Relaxed structures from a DFT study of the aqueous cleavage of the B-O bond of B(OH)2-OSi(OH)3 (a cluster model of borosilicate glass) by H2SO4; 3 further explicit waters, its parts already together

They can include metastable forms and fragments. Learned potentials proposed many of the starting structures.

The reactants' complex (1 B, 13 H, 13 O, 1 S and 1 Si atoms, singlet), relaxed in B3LYP-D4 in a continuum of water:
29
pbc="F F F"
O -1.995 -0.981 0.839
Si -2.078 0.232 -0.28
O -3.529 0.272 -1.009
O -1.879 1.713 0.329
O -0.811 -0.125 -1.264
B -0.6 -1.14 -2.203
O 0.6 -1.759 -2.294
O -1.644 -1.458 -3.026
O 2.291 3.62 -0.4
S 1.734 2.311 -0.154
O 0.701 2.288 0.899
O 0.97 1.964 -1.513
O 2.734 1.266 0.056
O 2.099 -1.359 -0.07
O 0.904 0.628 3.08
O 0.398 -1.524 1.856
H -2.697 -1.072 1.502
H -3.899 -0.539 -1.389
H -0.975 1.998 0.604
H 1.208 -1.566 -1.538
H -1.445 -2.185 -3.636
H 0.403 1.154 -1.426
H 0.222 0.879 3.724
H 2.891 -1.913 0.022
H 2.407 -0.418 -0.024
H 0.844 1.295 2.355
H 0.59 -0.661 2.411
H -0.516 -1.401 1.464
H 1.073 -1.518 1.084

The products' complex (1 B, 13 H, 13 O, 1 S and 1 Si atoms, singlet), relaxed in B3LYP-D4 in a continuum of water:
29
pbc="F F F"
O 2.523 0.906 0.048
Si 1.371 1.959 0.572
O 2.015 3.448 0.384
O 0.942 1.796 2.126
O 0.12 1.713 -0.455
B 0.67 -1.939 -0.125
O 1.591 -1.434 -0.998
O -0.119 -3 -0.422
O -0.147 -0.469 3.218
S -0.471 -1.574 2.322
O 0.561 -1.291 1.106
O -1.806 -1.472 1.741
O -0.154 -2.884 2.845
O -2.247 0.697 0.142
O -2.208 -0.41 -2.351
O 0.179 0.275 -2.609
H 3.41 0.938 0.438
H 1.558 4.213 0.765
H 0.546 0.967 2.485
H -2.174 -0.048 0.786
H -2.961 1.269 0.465
H 0.046 -3.372 -1.303
H -2.365 -0.049 -1.44
H -0.773 1.395 -0.13
H 2.065 -0.649 -0.623
H -2.32 -1.372 -2.276
H -0.825 -0.072 -2.572
H 0.744 -0.478 -2.297
H 0.228 0.937 -1.837

An intermediate (1 B, 13 H, 13 O, 1 S and 1 Si atoms, singlet), relaxed in B3LYP-D4 in a continuum of water:
29
pbc="F F F"
O 0.389 2.324 -1.551
Si 1.276 0.976 -1.183
O 2.079 0.598 -2.554
O 2.357 1.238 0.008
O 0.156 -0.073 -0.743
B -0.404 -1.205 -0.129
O 0.661 -2.354 -0.177
O -1.571 -1.666 -0.818
O 1.164 0.233 2.249
S -0.305 0.105 2.328
O -0.756 -0.358 3.625
O -0.96 1.353 1.911
O -0.735 -1.019 1.331
O -1.927 2.266 -0.315
O 2.586 -1.965 1.415
O -3.154 0.415 -1.472
H 0.834 3.144 -1.813
H 2.809 -0.038 -2.511
H 2.03 0.988 0.904
H 1.489 -2.231 0.443
H -2.631 -0.401 -1.24
H 0.291 -3.237 -0.003
H -2.067 -2.334 -0.321
H -1.605 1.887 0.565
H -1.09 2.406 -0.855
H 2.223 -1.165 1.862
H 3.389 -1.665 0.959
H -4.046 0.272 -1.117
H -2.479 1.505 -0.795

An intermediate (1 B, 13 H, 13 O, 1 S and 1 Si atoms, singlet), relaxed in B3LYP-D4 in a continuum of water:
29
pbc="F F F"
O 0.976 -2.439 2.682
Si 0.032 -1.135 2.447
O -1.552 -1.463 2.457
O 0.344 -0.047 3.613
O 0.416 -0.419 0.973
B 0.394 -1.134 -0.389
O 1.64 -0.845 -1.099
O 0.158 -2.501 -0.071
O -0.613 -0.471 -1.251
S -2.18 -0.465 -1.15
O -2.542 -0.305 0.264
O -2.667 -1.71 -1.721
O -2.541 0.719 -1.939
O -0.456 2.48 -1.702
O 0.474 2.02 0.803
O 1.728 1.276 -2.356
H 0.989 -3.064 1.936
H -2.046 -1.119 1.669
H 1.26 0.14 3.869
H 2.433 -1.097 -0.602
H 1.729 0.358 -1.784
H 0.162 -3.072 -0.851
H -0.641 3.364 -2.058
H -1.262 1.925 -1.861
H 0.442 0.688 0.907
H 0.074 2.28 -0.068
H -0.082 2.423 1.489
H 2.471 1.83 -2.055
H 0.862 1.783 -2.149

An intermediate (1 B, 13 H, 13 O, 1 S and 1 Si atoms, singlet), relaxed in B3LYP-D4 in a continuum of water:
29
pbc="F F F"
O -1.939 -1.053 2.052
Si -1.201 0.362 1.734
O -2.42 1.402 1.496
O -0.131 0.826 2.852
O -0.379 0.229 0.265
B 0.774 -0.806 -0.03
O 0.288 -1.625 -1.169
O 0.95 -1.617 1.104
O 1.923 -0.051 -0.518
S 2.625 1.136 0.281
O 4.026 1.035 -0.071
O 1.99 2.367 -0.192
O 2.357 0.878 1.703
O -1.931 -2.687 -0.439
O -0.158 -0.195 -3.222
O -0.367 1.988 -1.504
H -1.442 -1.731 2.536
H -2.246 2.35 1.4
H 0.806 0.928 2.554
H -2.114 -2.243 0.413
H -1.873 -3.632 -0.227
H 1.598 -1.246 1.722
H 0.125 -1.079 -2.036
H -0.506 0.965 -0.477
H -0.583 -2.115 -0.926
H 0.599 -0.154 -3.828
H -0.22 0.697 -2.814
H 0.482 2.378 -1.185
H -1.033 2.693 -1.475

A reactant or product on its own (1 B, 3 H, 6 O and 1 S atoms, singlet), relaxed in B3LYP-D4 in a continuum of water:
11
pbc="F F F"
O -0.856 -2.155 1.59
S -0.256 -0.901 1.293
O -0.409 0.203 2.187
O 1.268 -1.194 1.052
O -0.783 -0.477 -0.132
B -0.248 0.573 -0.929
O -0.924 0.948 -2.03
O 0.929 1.104 -0.525
H 1.747 -0.382 0.764
H -1.758 0.475 -2.181
H 1.29 1.806 -1.089
